Relaxed point defects in ZnHfN2 (P3m1)

Each is one defect in a periodic cell, named by the atoms that it adds and removes. Nearby atoms may have rearranged, and its site needn't be the most stable one. Unless it was free, the lattice is the bulk crystal's, which may come from another functional.

One interstitial Au atom (AuHf18N36Zn18, charge +3), loosely relaxed in r2SCAN:
73
Lattice="9.7379 0 0 4.869 8.4333 0 0 0 10.5617" pbc="T T T"
Zn 4.928 2.788 0.045
Zn 8.154 8.38 0.02
Zn 11.406 8.397 0.028
N 1.663 0.893 1.002
N 8.142 0.901 1.011
N 3.287 3.716 1.034
N 6.543 3.717 1.042
N 9.776 3.724 0.988
N 4.913 6.53 1.037
N 8.166 6.526 1.045
N 11.401 6.525 1.046
N 4.915 0.901 1.08
Hf 9.738 1.756 2.171
Hf 11.428 4.684 2.19
Hf 3.303 1.804 2.338
Hf 8.092 4.668 2.262
Hf 6.523 1.818 2.376
Hf 4.898 4.652 2.394
Hf 9.768 7.449 2.396
Hf 13.022 7.448 2.401
Hf 6.521 7.451 2.389
N 11.305 2.766 3.228
N 4.921 2.772 3.343
N 3.265 5.572 3.339
N 6.537 5.583 3.342
N 4.91 8.422 3.328
N 8.156 8.393 3.346
N 8.2 2.793 3.371
N 9.784 5.525 3.378
N 11.399 8.395 3.359
Zn 9.798 3.678 4.374
Au 2.308 2.635 5.12
Zn 7.793 2.592 5.286
Zn 5.022 2.727 5.282
Zn 6.518 5.601 5.279
Zn 3.319 5.665 5.275
Zn 9.771 5.982 5.295
Zn 4.91 8.409 5.261
Zn 8.201 8.405 5.285
Zn 11.41 8.408 5.298
N 1.656 0.899 6.321
N 8.143 0.904 6.321
N 6.501 3.742 6.332
N 9.7 3.813 6.336
N 4.917 6.557 6.313
N 8.141 6.592 6.334
N 11.417 6.568 6.326
N 4.917 0.931 6.364
N 3.393 3.787 6.44
Hf 9.745 1.865 7.618
Hf 8.157 4.662 7.627
Hf 11.372 4.673 7.646
Hf 6.509 1.844 7.745
Hf 3.302 1.856 7.74
Hf 4.911 4.668 7.706
Hf 6.536 7.456 7.658
Hf 9.77 7.499 7.731
Hf 13.009 7.477 7.664
N 0.046 0.006 8.585
N 1.645 2.803 8.583
N 8.16 2.811 8.611
N 3.277 5.618 8.625
N 6.533 5.625 8.638
N 9.77 5.611 8.62
N 4.917 2.799 8.693
N 8.144 8.419 8.66
N 11.406 8.415 8.669
Zn 1.681 2.766 10.503
Zn 8.139 2.794 10.524
Zn 3.342 5.616 10.54
Zn 9.76 5.603 10.532
Zn 4.937 8.335 10.504
Zn 6.515 5.606 10.56

One interstitial Au atom (AuHf18N36Zn18, charge +1), loosely relaxed in r2SCAN:
73
Lattice="9.7379 0 0 4.869 8.4333 0 0 0 10.5617" pbc="T T T"
Zn 7.793 2.588 0.038
Zn 5.049 2.719 0.014
Zn 3.33 5.704 0.017
Zn 9.735 5.975 0.038
Zn 4.948 8.42 0.012
Zn 3.214 0.051 0.051
Zn 6.502 5.611 0.055
Zn 11.384 8.401 0.052
N 8.135 0.887 1.048
N 4.912 0.924 1.085
N 6.497 3.731 1.076
N 9.667 3.782 1.092
N 11.404 6.549 1.053
N 4.907 6.557 1.072
N 8.133 6.584 1.083
N 1.633 0.823 1.154
N 3.414 3.823 1.277
Hf 9.774 1.847 2.302
Hf 3.23 1.854 2.385
Hf 8.138 4.648 2.394
Hf 11.37 4.667 2.358
Hf 6.505 7.482 2.425
Hf 13.007 7.479 2.402
Hf 6.491 1.837 2.498
Hf 4.886 4.659 2.485
Hf 9.74 7.498 2.461
N 1.623 2.802 3.329
N 4.896 2.769 3.433
N 8.152 2.782 3.354
N 3.249 5.628 3.386
N 6.538 5.602 3.395
N 9.764 5.608 3.36
N 4.872 8.428 3.363
N 8.15 8.426 3.409
N 11.388 8.405 3.406
Zn 1.676 2.758 5.242
Zn 4.914 2.768 5.34
Zn 8.141 2.782 5.258
Zn 3.326 5.614 5.289
Zn 6.517 5.598 5.301
Zn 9.754 5.588 5.27
Zn 4.914 8.329 5.263
Zn 8.154 8.383 5.323
Zn 11.398 8.373 5.324
N 1.672 0.884 6.312
N 8.138 0.887 6.322
N 3.3 3.715 6.334
N 6.549 3.713 6.346
N 9.769 3.72 6.289
N 4.92 6.525 6.347
N 11.392 6.518 6.344
N 4.913 0.888 6.394
N 8.166 6.52 6.367
Hf 9.758 1.752 7.483
Hf 11.444 4.672 7.517
Hf 8.101 4.655 7.579
Hf 3.29 1.812 7.672
Hf 6.529 1.806 7.667
Hf 4.906 4.646 7.69
Hf 6.521 7.442 7.703
Hf 9.771 7.444 7.702
Hf 13.021 7.447 7.694
N 11.286 2.746 8.484
N 4.957 2.772 8.622
N 3.289 5.59 8.626
N 4.904 8.405 8.626
N 8.205 2.784 8.674
N 9.794 5.507 8.685
N 6.543 5.574 8.658
N 8.159 8.389 8.662
N 11.401 8.388 8.665
Zn 9.819 3.63 9.711
Au 2.473 2.996 10.265

One interstitial Au atom (AuHf18N36Zn18, charge +2, atomic moments summing to 0.8 μB), loosely relaxed in r2SCAN:
73
Lattice="9.7379 0 0 4.869 8.4333 0 0 0 10.5617" pbc="T T T"
Zn 3.283 0.002 0.035
Zn 7.793 2.596 0.029
Zn 5.037 2.731 0.02
Zn 6.507 5.607 0.03
Zn 3.322 5.693 0.02
Zn 9.756 5.975 0.036
Zn 4.925 8.422 0.006
Zn 11.393 8.413 0.05
N 1.652 0.875 1.08
N 4.919 0.934 1.103
N 8.141 0.907 1.06
N 6.504 3.744 1.075
N 9.688 3.807 1.081
N 4.918 6.565 1.062
N 8.14 6.593 1.079
N 11.412 6.564 1.064
N 3.407 3.812 1.23
Hf 9.756 1.872 2.344
Hf 8.153 4.66 2.376
Hf 11.37 4.673 2.376
Hf 6.525 7.464 2.407
Hf 13.012 7.484 2.403
Hf 6.504 1.845 2.494
Hf 3.287 1.868 2.455
Hf 4.898 4.667 2.46
Hf 9.759 7.503 2.471
N 0.036 0.013 3.339
N 1.639 2.806 3.332
N 4.915 2.792 3.439
N 8.158 2.806 3.356
N 3.266 5.629 3.372
N 6.537 5.627 3.381
N 9.769 5.614 3.362
N 8.144 8.428 3.403
N 11.402 8.415 3.411
Zn 1.674 2.753 5.25
Zn 8.137 2.781 5.267
Zn 3.328 5.612 5.281
Zn 6.511 5.599 5.298
Zn 9.75 5.59 5.274
Zn 4.922 8.33 5.254
Zn 8.148 8.377 5.324
Zn 11.399 8.378 5.332
Zn 4.919 2.772 5.351
N 1.663 0.883 6.311
N 8.133 0.888 6.324
N 3.289 3.711 6.334
N 6.542 3.711 6.346
N 9.769 3.715 6.295
N 4.909 6.521 6.344
N 11.392 6.516 6.346
N 4.906 0.889 6.392
N 8.159 6.518 6.357
Hf 9.744 1.745 7.484
Hf 11.431 4.667 7.498
Hf 8.089 4.656 7.573
Hf 3.286 1.806 7.662
Hf 6.513 1.809 7.675
Hf 4.892 4.642 7.692
Hf 6.511 7.442 7.694
Hf 9.767 7.439 7.699
Hf 13.011 7.434 7.701
N 11.288 2.75 8.513
N 4.926 2.77 8.639
N 3.265 5.564 8.642
N 6.532 5.574 8.647
N 4.896 8.404 8.629
N 8.196 2.784 8.671
N 9.784 5.509 8.681
N 8.152 8.382 8.652
N 11.396 8.387 8.667
Zn 9.81 3.651 9.689
Au 2.376 2.767 10.382
